Relaxed surfaces of BiITe4 (P3m1)

Miller indices refer to the conventional cell with roughly a = 4.3 Å, c = 13.2 Å. A slab's termination, or an adsorbate's site, needn't be the most stable one. Unless it was free, the lattice is the bulk crystal's, which may come from another functional.

A (0001) slab (1 Bi, 1 I and 4 Te atoms), relaxed in r2SCAN with the first 2 atoms held:
6
Lattice="4.3138 0 0 -2.1569 3.7359 0 0 0 25.1537" pbc="T T F"
Te 0 2.491 10.763
Te 2.157 1.245 14.061
Te 2.157 1.245 7.237
Te 0 0 8.991
Bi 0 0 15.799
I 0 2.491 17.911

A (0001) slab (1 Bi, 1 I and 4 Te atoms), relaxed in r2SCAN with the first 2 atoms held:
6
Lattice="4.3138 0 0 -2.1569 3.7359 0 0 0 25.3453" pbc="T T F"
I 0 2.491 11.093
Te 2.157 1.245 14.582
Te 2.157 1.245 7.248
Bi 0 0 8.982
Te 0 0 16.347
Te 0 2.491 18.107

A (01-14) slab (5 Bi, 5 I and 20 Te atoms), relaxed in r2SCAN with the first 9 atoms held:
30
Lattice="4.3138 0 0 0 20.6023 0 0 0 25.8347" pbc="T T F"
Te 0 15.832 10.889
I 2.157 2.405 12.374
Te 2.157 12.659 12.424
Te 0 10.534 12.854
Bi 0 0.039 13.058
Te 2.157 8.42 13.272
Te 2.157 18.542 13.461
I 0 5.115 14.945
Te 0 15.369 14.995
I 2.157 17.409 7.296
Te 2.157 7.353 7.388
Te 0 5.104 8.086
Bi 0 14.825 8.066
Te 2.157 3.138 8.335
Te 2.157 12.86 8.358
Te 0 10.139 9.824
I 0 20.344 9.869
Te 2.157 8.054 10.149
Bi 2.157 17.91 10.384
Te 0 5.901 10.788
Te 2.157 13.148 15.489
Bi 2.157 2.538 15.682
Te 0 11.082 15.868
Te 0 0.515 16.136
Te 2.157 18.056 17.554
Te 0 16.037 17.736
Bi 0 5.639 17.838
I 2.157 7.968 17.833
Te 2.157 13.834 18.334
Te 2.157 3.567 18.526

A (10-14) slab (10 Bi, 10 I and 40 Te atoms), relaxed in r2SCAN with the first 24 atoms held:
60
Lattice="8.6277 0 0 0 20.6023 0 0 0 27.3188" pbc="T T F"
Te 0 8.143 12.15
Te 4.314 8.143 12.15
I 0 18.491 12.2
I 4.314 18.491 12.2
Bi 0 15.222 12.374
Bi 4.314 15.222 12.374
Te 0 5.114 12.578
Te 4.314 5.114 12.578
Te 0 12.219 12.827
Te 4.314 12.219 12.827
Te 0 2.097 13.016
Te 4.314 2.097 13.016
Te 2.157 5.433 14.722
Te 6.471 5.433 14.722
I 2.157 15.782 14.772
I 6.471 15.782 14.772
Bi 2.157 12.512 14.945
Bi 6.471 12.512 14.945
Te 2.157 2.405 15.149
Te 6.471 2.405 15.149
Te 2.157 9.509 15.399
Te 6.471 9.509 15.399
Te 2.157 19.99 15.588
Te 6.471 19.99 15.588
Te 0.716 9.517 6.744
Te 8.625 18.018 7.65
Te 4.314 17.639 7.669
Bi 8.609 0.314 7.784
Te 4.516 7.816 7.812
Te 0.176 7.074 7.86
Te 4.623 10.536 8.117
Te 1.353 10.842 9.021
I 2.353 0.826 9.411
I 6.245 0.806 9.419
Te 6.871 10.852 9.73
Bi 2.28 17.954 9.728
Bi 6.345 17.953 9.736
Te 2.29 7.641 10.096
Te 6.653 7.745 10.057
Te 2.143 14.994 10.238
Te 6.485 14.992 10.236
Te 2.264 4.847 10.278
Te 6.516 4.855 10.332
Te 4.242 2.709 17.269
Te 8.506 2.717 17.283
I 4.336 12.933 17.344
I 8.62 12.952 17.343
Te 4.217 6.562 17.507
Bi 0.073 9.541 17.547
Bi 4.267 9.524 17.522
Te 0.181 6.586 17.572
Te 4.231 20.208 17.663
Te 8.533 20.208 17.687
Te 5.308 17.61 18.647
Te 1.005 17.619 18.652
Bi 6.498 6.28 19.232
Te 2.081 19.801 19.839
Te 6.39 19.782 19.842
I 2.16 9.869 19.892
I 6.468 9.031 20.232

A (10-14) slab (10 Bi, 10 I and 40 Te atoms), relaxed in r2SCAN with the first 24 atoms held:
60
Lattice="8.6277 0 0 0 20.6023 0 0 0 27.3188" pbc="T T F"
Te 0 8.143 12.15
Te 4.314 8.143 12.15
I 0 18.491 12.2
I 4.314 18.491 12.2
Bi 0 15.222 12.374
Bi 4.314 15.222 12.374
Te 0 5.114 12.578
Te 4.314 5.114 12.578
Te 0 12.219 12.827
Te 4.314 12.219 12.827
Te 0 2.097 13.016
Te 4.314 2.097 13.016
Te 2.157 5.433 14.722
Te 6.471 5.433 14.722
I 2.157 15.782 14.772
I 6.471 15.782 14.772
Bi 2.157 12.512 14.945
Bi 6.471 12.512 14.945
Te 2.157 2.405 15.149
Te 6.471 2.405 15.149
Te 2.157 9.509 15.399
Te 6.471 9.509 15.399
Te 2.157 19.99 15.588
Te 6.471 19.99 15.588
Te 0.564 9.41 6.705
Te 8.626 17.943 7.65
Bi 8.612 0.239 7.693
Te 4.313 17.638 7.671
Te 0.025 7.022 7.925
Te 4.383 7.815 7.861
Te 4.371 10.533 8.138
Te 1.244 10.785 8.959
I 2.271 0.825 9.388
I 6.319 0.788 9.371
Te 6.869 10.817 9.567
Bi 2.28 17.936 9.734
Bi 6.346 17.93 9.74
Te 6.594 7.826 10.037
Te 2.24 7.644 10.142
Te 2.145 14.982 10.238
Te 6.484 14.973 10.237
Te 2.252 4.809 10.315
Te 6.477 4.832 10.386
Te 4.258 2.712 17.267
Te 8.528 2.716 17.275
I 4.34 12.94 17.349
I 8.622 12.958 17.343
Bi 4.265 9.543 17.525
Bi 0.075 9.555 17.548
Te 0.164 6.604 17.617
Te 4.226 6.582 17.557
Te 4.234 20.2 17.666
Te 8.539 20.196 17.688
Te 1.007 17.61 18.655
Te 5.313 17.605 18.654
Bi 6.494 6.373 19.305
Te 2.079 19.795 19.843
Te 6.392 19.782 19.845
I 2.158 9.896 19.893
I 6.466 9.152 20.233
